Relaxed point defects in La2ZnNiO6 (P21/c)

Each is one defect in a periodic cell, named by the atoms that it adds and removes. Nearby atoms may have rearranged, and its site needn't be the most stable one. Unless it was free, the lattice is the bulk crystal's, which may come from another functional.

Zn in place of one Ni atom (La16Ni7O48Zn9, charge -1, atomic moments summing to 0.9 μB), loosely relaxed in r2SCAN:
80
Lattice="0 -10.8572 0 5.485 -5.4286 -7.6667 5.5494 -5.4286 7.6981" pbc="T T T"
Zn 5.484 -10.859 -7.666
O 5.091 -5.392 -5.808
La 5.538 -13.666 -5.737
O 5.143 -10.828 -5.673
La 5.526 -8.201 -5.735
O 6.978 -14.997 -4.109
O 6.732 -12.252 -4.085
O 6.904 -9.642 -4.085
O 6.809 -6.883 -4.124
Ni 5.501 -10.858 -3.826
Zn 5.502 -5.429 -3.826
O 4.095 -12.071 -3.563
O 4.267 -9.465 -3.565
O 4.195 -14.831 -3.529
O 4.025 -6.717 -3.543
O 5.857 -10.886 -1.978
La 8.259 -16.217 -1.873
La 5.479 -13.516 -1.916
La 2.792 -10.789 -1.893
La 8.272 -10.787 -1.898
La 5.463 -8.045 -1.916
La 2.787 -5.349 -1.924
O 5.912 -16.323 -1.844
O 7.895 -13.621 -1.818
O 2.361 -8.208 -1.825
O 7.88 -8.121 -1.817
O 2.363 -2.691 -1.827
O 9.64 -20.234 -0.323
O 4.13 -14.819 -0.278
O 4.017 -12.199 -0.253
O 9.513 -12.204 -0.299
O 4.16 -9.375 -0.256
O 3.988 -6.757 -0.278
O 9.523 -17.617 -0.239
O 9.659 -14.82 -0.23
Ni 8.276 -13.571 0.024
Zn 5.517 -10.856 0.016
Ni 2.759 -8.144 0.008
Ni 8.276 -8.142 0.024
Ni 2.759 -2.715 0.008
Zn 5.523 -5.435 0.051
O 7.039 -14.938 0.348
O 6.894 -12.322 0.276
O 1.529 -9.527 0.299
O 7.03 -9.528 0.282
O 1.361 -6.908 0.271
O 1.5 -4.088 0.267
O 1.387 -1.467 0.294
O 6.909 -6.911 0.371
O 3.155 -13.593 1.843
O 3.157 -8.074 1.841
O 8.672 -19.025 1.864
La 8.285 -16.36 1.936
La 5.562 -13.627 1.923
O 8.657 -13.523 1.866
La 2.733 -10.934 1.935
La 8.288 -10.927 1.925
La 5.563 -8.235 1.945
La 2.72 -5.49 1.918
O 5.155 -10.85 2.011
O 5.146 -5.406 2.013
O 6.939 -15.059 3.576
O 6.735 -12.271 3.598
O 6.939 -9.649 3.578
O 6.78 -6.823 3.579
Zn 2.787 -13.581 3.848
Zn 2.793 -8.133 3.844
Zn 8.274 -13.581 3.87
Ni 5.533 -10.857 3.857
Zn 8.28 -8.135 3.865
Ni 5.534 -5.429 3.857
O 4.291 -14.89 4.133
O 4.127 -12.067 4.138
O 4.329 -9.445 4.119
O 4.13 -6.656 4.135
O 5.923 -16.31 5.7
O 5.91 -10.866 5.704
La 5.506 -13.487 5.773
La 5.504 -8.084 5.787
Zn 5.545 -16.279 7.662

Ni in place of one O atom (La16Ni9O47Zn8, charge +2), loosely relaxed in r2SCAN:
80
Lattice="0 -10.8572 0 5.485 -5.4286 -7.6667 5.5494 -5.4286 7.6981" pbc="T T T"
O 5.399 -15.842 -5.773
La 5.081 -13.208 -5.756
La 5.483 -8.188 -5.759
O 5.111 -10.693 -5.7
O 6.72 -12.246 -4.174
O 6.75 -6.835 -4.183
O 7.025 -15.104 -3.958
O 6.917 -9.659 -4.039
Ni 5.546 -16.253 -3.889
Ni 5.502 -10.838 -3.852
O 4.093 -6.581 -3.863
Zn 2.769 -8.157 -3.805
Zn 8.248 -8.204 -3.827
Zn 2.71 -2.71 -3.79
O 4.052 -12.055 -3.741
O 4.302 -14.848 -3.594
O 4.292 -9.429 -3.518
O 5.804 -16.416 -2.059
O 5.83 -11.006 -2.027
La 2.803 -10.867 -1.956
La 2.789 -5.443 -1.976
La 8.293 -16.277 -1.937
La 5.513 -13.569 -1.923
La 8.281 -10.846 -1.901
La 5.512 -8.117 -1.87
O 7.975 -7.984 -1.87
O 7.955 -13.436 -1.834
O 2.318 -8.238 -1.812
O 2.425 -2.648 -1.829
O 9.559 -14.898 -0.327
O 9.569 -9.436 -0.269
O 4.015 -4.112 -0.32
O 4.185 -12.365 -0.159
O 3.972 -9.577 -0.247
O 4.084 -6.845 -0.246
O 9.546 -17.655 -0.105
O 9.652 -12.295 -0.078
Zn 5.543 -10.87 -0.053
Ni 8.281 -13.57 0.002
O 6.862 -9.391 0.039
Ni 2.7 -8.211 0.012
Ni 8.214 -8.12 -0.031
Zn 5.472 -5.447 -0.034
Ni 2.778 -2.748 -0.008
O 6.894 -14.856 0.118
O 6.923 -17.654 0.239
O 1.402 -3.99 0.22
O 1.531 -12.167 0.285
O 7.024 -12.221 0.306
O 1.344 -6.919 0.293
O 3.165 -13.728 1.846
Ni 1.514 -9.378 1.829
O 3.003 -8.332 1.824
La 8.151 -16.242 1.882
La 5.658 -13.653 1.931
O 8.547 -13.727 1.855
La 3.127 -11.26 1.923
La 8.243 -10.849 1.922
La 5.595 -8.18 1.937
O 8.314 -8.247 1.851
La 2.724 -5.456 1.864
O 5.453 -10.779 1.985
O 5.21 -5.407 2.009
O 6.901 -15.039 3.616
O 6.859 -12.237 3.608
O 6.773 -6.801 3.609
O 6.976 -9.633 3.722
Ni 5.606 -10.863 3.862
Zn 2.811 -8.102 3.881
Ni 5.527 -5.426 3.867
O 4.21 -12.138 3.984
O 4.265 -14.932 4.144
O 4.335 -9.484 4.088
O 4.162 -6.676 4.089
La 5.483 -13.52 5.731
O 5.872 -10.949 5.701
O 5.916 -16.283 5.756
La 5.532 -8.116 5.775
Zn 5.552 -16.285 7.679
Zn 5.552 -10.821 7.654

Ni in place of one O atom (La16Ni9O47Zn8, charge +4), loosely relaxed in r2SCAN:
80
Lattice="0 -10.8572 0 5.485 -5.4286 -7.6667 5.5494 -5.4286 7.6981" pbc="T T T"
Ni 6.488 -16.356 -5.793
La 5.387 -13.411 -5.767
La 5.379 -8.399 -5.762
O 5.137 -10.896 -5.684
O 6.67 -15.116 -4.399
O 6.58 -6.694 -4.371
O 6.787 -12.216 -4.071
O 6.858 -9.582 -4.088
Zn 2.743 -13.556 -3.764
Ni 5.497 -10.861 -3.838
Zn 2.741 -8.156 -3.757
Ni 5.402 -5.425 -3.693
O 4.15 -12.149 -3.594
O 4.215 -9.501 -3.611
O 4.193 -14.931 -3.523
O 4.085 -6.672 -3.534
O 5.885 -16.302 -1.953
O 5.816 -10.843 -2.022
La 8.253 -10.796 -1.984
O 7.919 -13.686 -1.898
La 5.476 -13.494 -1.864
La 2.779 -10.841 -1.932
La 5.46 -8.164 -1.861
O 7.907 -8.052 -1.904
La 2.692 -5.372 -1.882
La 8.369 -16.263 -1.815
O 2.365 -8.316 -1.74
O 2.339 -2.596 -1.741
O 9.601 -20.246 -0.254
O 3.998 -6.833 -0.265
O 9.555 -17.65 -0.169
O 4.077 -14.8 -0.245
O 9.647 -14.814 -0.182
O 4.015 -12.157 -0.164
O 9.448 -12.169 -0.216
Zn 10.872 -10.848 -0.189
Zn 5.588 -10.862 -0.082
O 4.122 -9.458 -0.124
Ni 8.238 -13.581 -0.009
Ni 8.249 -8.13 -0.015
Zn 0.017 -5.426 0.01
Zn 5.486 -5.425 0.004
Ni 2.743 -13.526 0.095
Ni 2.753 -8.177 0.089
O 7.007 -14.967 0.242
O 6.845 -12.368 0.176
O 6.975 -9.47 0.153
O 6.903 -6.853 0.24
O 1.406 -6.888 0.273
O 1.491 -4.053 0.31
O 1.284 -9.611 0.523
O 1.197 -1.355 0.498
O 8.507 -19.05 1.856
La 8.204 -16.321 1.943
O 3.204 -13.522 1.887
O 8.497 -13.516 1.863
La 8.104 -10.897 1.908
O 3.194 -8.119 1.889
La 2.784 -5.461 1.948
La 5.635 -13.689 1.966
O 5.662 -10.858 2.014
La 3.425 -10.821 1.953
La 5.651 -8.076 1.962
O 5.215 -5.434 1.988
O 6.899 -15.013 3.602
O 6.844 -6.765 3.609
Zn 2.747 -13.54 3.794
O 6.861 -12.223 3.772
O 6.949 -9.575 3.764
Zn 2.76 -8.148 3.811
Ni 5.541 -16.284 3.852
Ni 5.62 -10.856 3.917
O 4.2 -12.103 4.027
O 4.275 -9.525 3.991
O 4.258 -14.94 4.095
O 4.195 -6.699 4.114
O 5.927 -16.298 5.653
La 5.502 -13.532 5.736
La 5.474 -8.109 5.737
O 5.781 -10.838 5.751

Ni in place of one O atom (La16Ni9O47Zn8, charge +6), relaxed in r2SCAN:
80
Lattice="0 -10.8572 0 5.485 -5.4286 -7.6667 5.5494 -5.4286 7.6981" pbc="T T T"
Zn 5.406 -5.661 -7.529
O 5.217 -10.947 -5.7
La 5.472 -8.295 -5.735
O 5.148 -5.387 -5.622
La 5.41 -13.604 -5.509
O 6.71 -6.821 -4.077
O 6.818 -15.049 -3.958
O 6.958 -12.122 -4.032
O 6.779 -9.557 -4.015
Zn 8.159 -8.144 -3.888
Ni 5.522 -10.903 -3.839
Ni 5.454 -5.479 -3.79
O 4.151 -9.622 -3.689
O 4.287 -12.29 -3.619
O 4.169 -4.131 -3.561
O 4.051 -6.781 -3.486
La 2.938 -11.023 -1.999
O 5.774 -10.907 -1.985
La 5.607 -8.137 -1.972
O 5.772 -16.372 -1.946
La 8.198 -16.108 -1.882
La 5.533 -13.588 -1.851
La 8.247 -10.852 -1.935
O 8.127 -8.2 -1.871
La 2.754 -5.307 -1.917
O 7.972 -13.58 -1.844
O 2.45 -2.757 -1.814
O 2.366 -8.562 -1.67
Ni 0.862 -9.066 -0.724
O 9.463 -17.501 -0.3
O 9.479 -12.186 -0.272
O 4.156 -14.849 -0.204
O 4.04 -12.236 -0.16
O 4.327 -9.282 -0.192
O 9.672 -14.775 -0.146
O 3.897 -6.658 -0.124
O 10.131 -20.107 -0.043
Ni 8.361 -18.963 0.008
Zn 11.029 -16.351 0.028
Ni 8.278 -13.553 0.02
Zn 5.573 -10.824 0.004
Zn 5.526 -5.468 0.032
Ni 2.761 -2.753 0.032
Ni 2.921 -8.156 0.055
O 1.204 -7.444 0.149
O 6.881 -6.999 0.147
O 7.004 -14.951 0.2
O 6.879 -12.321 0.215
O 7.242 -9.594 0.175
O 1.519 -4.202 0.26
O 1.422 -1.456 0.337
La 5.554 -13.591 1.818
O 8.542 -18.9 1.864
La 8.265 -16.282 1.923
O 3.097 -13.656 1.856
O 8.568 -13.521 1.871
O 3.064 -8.329 1.86
La 2.776 -10.959 1.991
La 8.219 -10.941 1.982
O 5.253 -10.776 1.966
La 5.61 -8.168 1.97
La 2.836 -5.378 1.995
O 5.317 -5.537 2.05
O 6.815 -14.87 3.522
O 6.73 -12.171 3.65
O 6.882 -9.538 3.611
O 6.978 -17.475 3.792
Ni 5.499 -10.749 3.797
Zn 2.816 -8.106 3.828
Ni 5.601 -16.207 3.901
Zn 8.249 -13.603 3.903
O 3.975 -11.911 3.877
Zn 8.282 -8.146 3.865
O 4.164 -4.118 3.97
O 4.271 -9.396 4.086
O 4.329 -6.685 4.181
La 5.148 -13.186 5.342
O 5.799 -10.774 5.686
La 5.53 -8.146 5.786
O 6.037 -16.03 5.902

Ni in place of one O atom (La16Ni9O47Zn8, charge +3, atomic moments summing to 1 μB), loosely relaxed in r2SCAN:
80
Lattice="0 -10.8572 0 5.485 -5.4286 -7.6667 5.5494 -5.4286 7.6981" pbc="T T T"
Ni 6.509 -16.384 -5.84
La 5.406 -13.436 -5.758
La 5.39 -8.406 -5.763
O 5.145 -10.906 -5.681
O 6.687 -15.131 -4.434
O 6.557 -6.72 -4.399
O 6.776 -12.231 -4.065
O 6.882 -9.6 -4.091
Zn 2.742 -13.555 -3.769
Ni 5.499 -10.86 -3.835
Zn 2.739 -8.154 -3.764
Ni 5.38 -5.422 -3.739
O 4.136 -12.123 -3.592
O 4.237 -9.483 -3.613
O 4.197 -14.884 -3.523
O 4.024 -6.65 -3.544
O 5.816 -10.842 -2.019
La 8.237 -10.771 -1.982
O 5.903 -16.323 -1.892
O 7.904 -13.708 -1.891
La 5.47 -13.511 -1.869
La 2.795 -10.834 -1.92
La 5.441 -8.107 -1.871
O 7.884 -8.059 -1.899
La 2.716 -5.343 -1.884
La 8.314 -16.263 -1.795
O 2.37 -8.322 -1.743
O 2.335 -2.6 -1.744
O 9.606 -20.247 -0.28
O 9.446 -12.165 -0.255
O 3.989 -6.825 -0.256
O 9.553 -17.651 -0.174
O 4.083 -14.789 -0.231
O 9.648 -14.812 -0.174
O 4.005 -12.145 -0.163
Zn 5.588 -10.86 -0.08
O 4.138 -9.442 -0.122
Ni 8.241 -13.576 0
Ni 8.254 -8.138 -0.004
Zn 0.013 -5.432 0.008
Zn 5.501 -5.422 0.01
Ni 2.738 -13.519 0.094
Ni 2.753 -8.179 0.086
O 6.843 -12.367 0.183
O 6.986 -9.481 0.178
O 7.025 -14.955 0.293
O 1.396 -6.901 0.274
O 6.925 -6.866 0.285
O 1.498 -4.063 0.313
O 1.302 -9.622 0.487
O 1.188 -1.385 0.453
O 8.535 -19.071 1.856
La 8.231 -16.336 1.949
O 3.202 -13.51 1.887
O 8.52 -13.481 1.859
La 8.104 -10.913 1.935
O 3.193 -8.112 1.89
La 2.774 -5.47 1.934
La 5.625 -13.68 1.961
O 5.655 -10.871 2.02
La 3.424 -10.803 1.972
La 5.651 -8.1 1.954
O 5.204 -5.442 1.986
O 6.919 -15.03 3.583
O 6.83 -6.786 3.6
Ni 5.544 -16.284 3.848
Zn 2.735 -13.526 3.793
O 6.811 -12.258 3.78
O 6.964 -9.606 3.76
Zn 2.756 -8.153 3.819
Ni 5.611 -10.858 3.923
O 4.293 -9.501 3.989
O 4.278 -14.921 4.091
O 4.162 -12.076 4.054
O 4.178 -6.68 4.123
O 5.941 -16.294 5.645
La 5.506 -13.508 5.739
La 5.471 -8.113 5.745
O 5.803 -10.826 5.755
Zn 5.383 -5.418 7.468

Ni in place of one O atom (La16Ni9O47Zn8, charge +5, atomic moments summing to 0.9 μB), loosely relaxed in r2SCAN:
80
Lattice="0 -10.8572 0 5.485 -5.4286 -7.6667 5.5494 -5.4286 7.6981" pbc="T T T"
Zn 5.404 -5.664 -7.528
O 5.218 -10.952 -5.698
La 5.468 -8.289 -5.738
O 5.136 -5.39 -5.622
La 5.399 -13.606 -5.51
O 6.711 -6.817 -4.078
O 6.823 -15.045 -3.978
O 6.948 -12.125 -4.037
O 6.778 -9.551 -4.023
Zn 8.16 -8.145 -3.889
Ni 5.524 -10.898 -3.84
Ni 5.457 -5.473 -3.793
O 4.151 -9.619 -3.683
O 4.288 -12.286 -3.618
O 4.174 -4.123 -3.556
O 4.058 -6.777 -3.486
O 5.786 -16.356 -1.95
La 2.94 -11.014 -1.999
O 5.781 -10.894 -1.985
La 5.6 -8.131 -1.975
La 8.202 -16.099 -1.881
La 5.534 -13.586 -1.851
La 8.247 -10.852 -1.93
O 8.118 -8.212 -1.87
La 2.759 -5.3 -1.924
O 7.963 -13.589 -1.839
O 2.443 -2.747 -1.813
O 2.357 -8.551 -1.677
Ni 0.861 -9.069 -0.723
O 9.448 -17.499 -0.296
O 9.47 -12.183 -0.276
O 4.162 -14.844 -0.209
O 9.679 -14.77 -0.154
O 4.042 -12.228 -0.165
O 4.332 -9.276 -0.196
O 10.118 -20.11 -0.054
O 3.886 -6.645 -0.13
Ni 8.352 -18.968 0.003
Zn 11.027 -16.35 0.029
Ni 8.276 -13.559 0.02
Zn 5.576 -10.824 0.009
Zn 5.524 -5.472 0.027
Ni 2.767 -2.752 0.035
Ni 2.92 -8.156 0.051
O 6.863 -7.013 0.14
O 7.017 -14.965 0.216
O 6.867 -12.335 0.218
O 7.254 -9.611 0.188
O 1.2 -7.45 0.154
O 1.524 -4.197 0.263
O 1.422 -1.459 0.346
La 5.561 -13.606 1.822
O 8.542 -18.885 1.863
La 8.271 -16.286 1.919
O 3.109 -13.651 1.856
O 8.578 -13.51 1.868
O 3.094 -8.296 1.857
La 2.779 -10.952 1.992
La 8.222 -10.953 1.983
O 5.244 -10.767 1.975
La 5.614 -8.175 1.971
La 2.831 -5.387 1.997
O 5.3 -5.541 2.051
O 6.825 -14.89 3.508
O 6.727 -12.186 3.648
O 6.894 -9.552 3.618
O 6.969 -17.488 3.785
Ni 5.505 -10.758 3.806
Zn 2.817 -8.104 3.832
Ni 5.597 -16.212 3.896
Zn 8.246 -13.604 3.901
O 3.972 -11.913 3.886
Zn 8.282 -8.148 3.867
O 4.171 -4.114 3.972
O 4.279 -9.397 4.082
O 4.319 -6.682 4.201
La 5.142 -13.188 5.353
O 5.81 -10.786 5.691
La 5.525 -8.142 5.784
O 6.043 -16.032 5.901

Ni in place of one La atom (La15Ni9O48Zn8, charge +1), loosely relaxed in r2SCAN:
80
Lattice="0 -10.8572 0 5.485 -5.4286 -7.6667 5.5494 -5.4286 7.6981" pbc="T T T"
Zn 5.48 -16.262 -7.613
La 5.497 -13.565 -5.738
O 5.229 -10.831 -5.706
La 5.428 -8.198 -5.703
O 5.098 -5.235 -5.598
O 6.944 -17.444 -4.156
O 6.911 -12.078 -4.003
O 6.724 -9.453 -4.02
O 6.609 -14.816 -3.872
Ni 5.495 -10.873 -3.836
Zn 2.745 -8.054 -3.775
O 4.437 -7.02 -3.805
Zn 2.754 -2.853 -3.82
O 4.064 -9.686 -3.666
Ni 5.451 -5.48 -3.742
O 4.264 -12.335 -3.636
O 3.903 -4.476 -3.158
O 5.925 -16.532 -1.966
O 5.79 -10.879 -1.972
La 2.722 -10.818 -1.981
La 5.492 -8.155 -1.963
La 8.272 -16.261 -1.893
La 5.578 -13.501 -1.948
La 8.28 -10.799 -1.872
O 2.418 -8.4 -1.869
O 8.024 -13.576 -1.832
O 7.938 -8.194 -1.834
O 2.397 -2.923 -1.81
Ni 2.76 -4.753 -1.41
O 3.573 -6.401 -0.481
O 4.128 -14.781 -0.369
O 9.739 -20.166 -0.224
O 9.438 -17.522 -0.216
O 9.773 -14.777 -0.206
O 3.897 -12.084 -0.232
O 9.482 -12.143 -0.159
O 4.289 -9.13 -0.148
Ni 2.692 -8.07 -0.069
Zn 5.45 -5.493 -0.064
Ni 8.277 -13.588 0.016
Ni 2.759 -13.526 0.037
Zn 5.498 -10.82 0.027
Ni 8.278 -8.151 0.014
O 1.121 -7.115 0.135
O 1.726 -4.261 0.127
O 7.044 -15.009 0.199
O 6.819 -12.41 0.201
O 1.652 -9.636 0.237
O 7.121 -9.614 0.242
O 6.799 -6.99 0.267
O 1.269 -1.574 0.254
O 3.038 -7.961 1.817
O 8.626 -18.963 1.88
La 8.27 -16.333 1.944
O 3.128 -13.554 1.851
O 8.545 -13.623 1.866
La 2.77 -10.864 1.903
La 5.532 -8.169 1.944
O 5.218 -5.488 1.949
La 5.606 -13.619 1.96
O 5.135 -10.918 2.025
La 8.26 -10.922 1.953
La 2.785 -5.461 2.013
O 6.821 -9.502 3.388
O 6.849 -12.199 3.48
O 6.814 -14.963 3.615
O 6.925 -17.566 3.727
Zn 2.777 -8.157 3.83
Ni 5.527 -5.439 3.844
Zn 2.805 -13.505 3.855
Ni 5.649 -10.841 3.861
O 4.139 -4.166 4.002
O 4.251 -9.558 4.141
O 4.234 -6.76 4.072
O 4.329 -12.154 4.268
O 5.802 -16.254 5.705
O 6.364 -10.716 5.66
La 5.57 -13.56 5.753
La 5.451 -8.073 5.757
Zn 5.602 -10.896 7.607

Ni in place of one Zn atom (La16Ni9O48Zn7, charge +2), loosely relaxed in r2SCAN:
80
Lattice="0 -10.8572 0 5.485 -5.4286 -7.6667 5.5494 -5.4286 7.6981" pbc="T T T"
O 5.11 -5.398 -5.784
La 5.513 -13.626 -5.741
O 5.158 -10.851 -5.677
La 5.505 -8.211 -5.722
O 6.886 -15.046 -4.067
O 6.764 -12.237 -4.076
O 6.885 -9.613 -4.077
O 6.757 -6.806 -4.071
Ni 5.516 -16.289 -3.828
Ni 5.506 -10.865 -3.827
Zn 2.744 -8.144 -3.833
Zn 2.743 -2.715 -3.834
O 4.254 -14.918 -3.601
O 4.127 -12.114 -3.578
O 4.242 -9.492 -3.58
O 4.135 -6.68 -3.602
O 5.832 -16.295 -1.982
O 5.85 -10.873 -1.976
La 8.315 -16.23 -1.89
La 5.495 -13.507 -1.933
La 2.8 -10.808 -1.919
La 8.289 -10.804 -1.916
La 5.493 -8.115 -1.93
La 2.76 -5.381 -1.938
O 7.943 -13.55 -1.807
O 7.942 -8.187 -1.811
O 2.411 -8.144 -1.843
O 2.409 -2.728 -1.84
O 9.781 -20.3 -0.276
O 4.013 -12.211 -0.256
O 9.61 -12.11 -0.27
O 4.125 -9.403 -0.27
O 9.548 -17.648 -0.233
O 4.103 -14.829 -0.245
O 9.653 -14.813 -0.228
O 4.008 -6.785 -0.237
Ni 8.281 -19.002 0.037
Ni 8.278 -13.569 0.04
Zn 5.517 -10.858 0.015
Ni 2.76 -8.147 -0.01
Zn 0.001 -5.43 0
Zn 5.519 -5.429 0.015
Ni 2.756 -2.717 -0.007
Ni 0.003 -0.002 -0.001
O 7.029 -14.931 0.269
O 6.911 -12.313 0.299
O 1.427 -9.608 0.3
O 7.024 -9.507 0.287
O 1.383 -6.906 0.26
O 6.935 -6.887 0.274
O 1.488 -4.07 0.262
O 1.255 -1.42 0.308
O 3.094 -13.53 1.841
O 3.092 -8.169 1.837
O 8.629 -18.991 1.87
O 8.625 -13.573 1.873
La 2.748 -10.914 1.948
La 8.238 -10.91 1.948
La 2.721 -5.485 1.921
La 8.276 -16.339 1.969
La 5.545 -13.601 1.962
O 5.187 -10.845 2.006
La 5.541 -8.21 1.961
O 5.204 -5.422 2.012
O 6.902 -15.038 3.633
O 6.795 -12.225 3.609
O 6.91 -9.604 3.607
O 6.783 -6.8 3.63
Zn 2.775 -8.144 3.849
Zn 2.776 -2.716 3.849
Ni 5.53 -10.854 3.857
Ni 5.52 -5.43 3.857
O 4.279 -14.913 4.102
O 4.15 -12.104 4.107
O 4.271 -9.481 4.105
O 4.149 -6.673 4.096
O 5.877 -10.866 5.707
O 5.926 -16.321 5.813
La 5.529 -13.506 5.753
La 5.523 -8.092 5.771

Ni in place of one Zn atom (La16Ni9O48Zn7, charge +1, atomic moments summing to 1 μB), loosely relaxed in r2SCAN:
80
Lattice="0 -10.8572 0 5.485 -5.4286 -7.6667 5.5494 -5.4286 7.6981" pbc="T T T"
La 5.512 -13.64 -5.739
O 5.143 -10.856 -5.672
La 5.522 -8.212 -5.742
O 5.124 -5.416 -5.739
O 6.889 -15.054 -4.064
O 6.757 -12.246 -4.086
O 6.889 -9.622 -4.087
O 6.75 -6.817 -4.085
Ni 5.504 -10.867 -3.825
Zn 2.743 -8.144 -3.833
Ni 5.508 -5.439 -3.827
Zn 2.743 -2.715 -3.834
O 4.253 -14.917 -3.584
O 4.122 -12.111 -3.559
O 4.248 -9.491 -3.567
O 4.121 -6.679 -3.579
O 5.846 -16.318 -1.975
O 5.867 -10.876 -1.976
La 8.309 -16.218 -1.894
La 5.496 -13.511 -1.924
La 2.784 -10.815 -1.91
La 8.299 -10.795 -1.901
La 5.486 -8.108 -1.922
La 2.765 -5.378 -1.925
O 7.947 -13.542 -1.809
O 2.391 -8.158 -1.842
O 7.917 -8.164 -1.821
O 2.403 -2.744 -1.839
O 9.697 -20.261 -0.251
O 4.142 -14.847 -0.261
O 4.026 -12.218 -0.26
O 9.624 -12.114 -0.267
O 4.114 -9.41 -0.275
O 9.528 -17.621 -0.247
O 9.672 -14.799 -0.234
O 3.983 -6.797 -0.233
Ni 8.274 -18.99 0.026
Ni 8.29 -13.561 0.041
Zn 5.518 -10.858 0.015
Ni 2.747 -8.158 -0.01
Zn 0.001 -5.43 -0.001
Zn 5.518 -5.43 0.015
Ni 2.762 -2.728 0.004
Ni 0.001 -0.002 -0.001
O 7.053 -14.921 0.262
O 6.923 -12.307 0.304
O 1.414 -9.606 0.298
O 7.01 -9.5 0.291
O 1.365 -6.919 0.264
O 6.894 -6.871 0.29
O 1.509 -4.098 0.276
O 1.34 -1.457 0.281
O 3.091 -8.175 1.839
O 8.635 -18.975 1.869
O 3.119 -13.554 1.851
O 8.645 -13.561 1.872
La 2.737 -10.923 1.934
La 8.252 -10.904 1.939
La 2.73 -5.499 1.923
La 8.269 -16.343 1.956
La 5.55 -13.609 1.951
O 5.17 -10.841 2.006
La 5.54 -8.205 1.952
O 5.191 -5.399 2.006
O 6.915 -15.038 3.61
O 6.787 -12.227 3.597
O 6.915 -9.606 3.589
O 6.782 -6.8 3.615
Zn 2.776 -8.144 3.848
Zn 2.775 -2.716 3.849
Ni 5.528 -16.278 3.857
Ni 5.532 -10.85 3.855
O 4.286 -14.901 4.115
O 4.148 -12.096 4.116
O 4.28 -9.47 4.115
O 4.148 -6.664 4.095
O 5.892 -10.862 5.701
O 5.912 -16.302 5.769
La 5.514 -13.508 5.771
La 5.528 -8.078 5.769
